Relaxed point defects in La7RhCu6O21 (R-3)

Each is one defect in a periodic cell, named by the atoms that it adds and removes. Nearby atoms may have rearranged, and its site needn't be the most stable one. Unless it was free, the lattice is the bulk crystal's, which may come from another functional.

One O vacancy (Cu24La28O83Rh4), relaxed in r2SCAN:
139
Lattice="7.3318 -4.233 8.7838 -7.3318 -4.233 8.7838 0 0 -26.3514" pbc="T T T"
O -0.959 -1.407 -20.862
La 2.135 -2.565 -20.763
Rh 0.029 -0.044 -19.813
La -1.048 -3.113 -18.701
O -3.322 -2.215 -18.675
O 0.758 -1.53 -18.699
O -5.8 -3.502 -18.637
Cu 2.116 -2.424 -17.561
Rh -7.292 -4.243 -17.53
O -1.776 -4.383 -16.567
La -4.089 -3.539 -16.576
O 3.385 -3.473 -16.479
La 0.003 -0.017 -16.49
O 0.635 -2.984 -16.437
O -1.87 -1.609 -16.423
Cu 4.202 -4.866 -15.376
Cu -1.032 -3.05 -15.387
O -2.762 -3.198 -14.356
O 2.58 -4.857 -14.266
O -0.206 -4.505 -14.322
La 7.284 -4.232 -14.282
O 4.981 -3.422 -14.299
La 2.142 -2.455 -14.265
O -0.189 -1.761 -14.164
Cu 1.054 -5.461 -13.176
Cu -4.22 -3.688 -13.231
Rh 0.015 -0.022 -13.183
O -5.671 -4.463 -12.254
O -2.969 -4.772 -12.248
O -0.468 -6.066 -12.084
La 4.121 -4.854 -12.084
O 1.273 -3.816 -12.098
La -1.082 -3.093 -12.076
O 3.762 -2.437 -12.073
O 1.427 -0.928 -12.112
O 2.318 -6.429 -12.045
Cu -2.097 -6.087 -10.998
Cu 2.103 -2.413 -10.99
O -1.32 -7.595 -9.889
O -3.722 -6.059 -9.886
La 1.025 -5.373 -9.896
O -1.333 -4.628 -9.937
O 2.92 -3.84 -9.904
La -4.107 -3.627 -9.881
O 0.456 -2.416 -9.914
O -2.329 -2.034 -9.883
O 5.764 -4.119 -9.847
Cu 4.216 -4.84 -8.796
Cu -1.046 -3.012 -8.792
O 0.108 -6.772 -7.725
La -2.159 -6.018 -7.686
O 2.659 -5.407 -7.707
O -4.984 -5.047 -7.696
O 0.223 -4.001 -7.691
O -2.557 -3.63 -7.691
O 4.42 -3.243 -7.702
La 2.141 -2.492 -7.686
O -0.945 -1.336 -7.722
Cu 1.04 -5.46 -6.597
Cu -4.193 -3.621 -6.604
Rh 0.015 -0.015 -6.585
O -5.873 -3.519 -5.569
O 1.877 -6.939 -5.539
O -0.597 -5.455 -5.517
O -3.378 -5.006 -5.479
La 4.134 -4.931 -5.485
O 1.875 -4.085 -5.463
La -1.09 -3.093 -5.499
O -3.387 -2.161 -5.517
O 0.722 -1.536 -5.505
Cu -2.088 -6.061 -4.401
Cu 2.105 -2.428 -4.39
O -0.696 -7.012 -3.346
O 3.428 -6.199 -3.288
La 1.104 -5.408 -3.297
O -1.83 -4.439 -3.319
La -4.112 -3.597 -3.29
O 3.391 -3.424 -3.268
O 0.628 -3.038 -3.261
O -1.836 -1.649 -3.282
La 0.003 -0.02 -3.281
O 5.909 -4.931 -3.197
Cu 4.198 -4.836 -2.173
Cu -1.013 -3.052 -2.195
O 0.972 -7.121 -1.157
La -2.118 -6.018 -1.106
O -4.405 -5.258 -1.102
O 2.569 -4.859 -1.097
O -0.224 -4.493 -1.124
La 7.311 -4.243 -1.086
O -2.648 -3.067 -1.106
La 2.166 -2.472 -1.11
O 4.957 -3.451 -0.993
O -0.08 -1.706 -1.027
Cu 1.051 -5.485 -0.025
Cu -4.186 -3.652 -0.007
O 2.355 -6.468 1.059
O -0.458 -6.101 1.09
La 4.11 -4.803 1.11
O -2.887 -4.666 1.085
O -5.671 -4.373 1.089
O 1.315 -3.924 1.058
La -1.008 -3.123 1.09
O 1.455 -0.877 1.241
O 3.787 -2.278 1.292
Cu -2.086 -6.09 2.187
Cu 2.109 -2.37 2.243
O -1.398 -7.594 3.293
O -3.738 -6.055 3.284
La 1.081 -5.379 3.271
O -1.261 -4.671 3.282
O 5.702 -4.125 3.328
La -4.109 -3.644 3.279
O 0.505 -2.395 3.285
O -2.308 -2.043 3.277
O 2.909 -3.684 3.368
Cu 4.211 -4.838 4.408
Cu -1.029 -3.034 4.378
O 0.147 -6.793 5.417
La -2.124 -6.031 5.471
O 2.671 -5.427 5.485
O -5.021 -5.044 5.498
O 0.214 -4.034 5.507
O -2.584 -3.653 5.454
O 4.446 -3.302 5.557
Cu 1.048 -5.483 6.579
Cu -4.188 -3.633 6.573
O -0.586 -5.509 7.641
O 1.867 -6.897 7.657
O -3.36 -5.039 7.678
La 4.175 -4.903 7.703
O 1.855 -4.072 7.712
Cu -2.08 -6.042 8.805
O -0.708 -6.947 9.925
O 3.366 -6.285 9.877
La 1.1 -5.375 9.87
O 5.858 -4.987 9.892
O 0.941 -7.147 12.137
La -2.043 -6.026 12.077
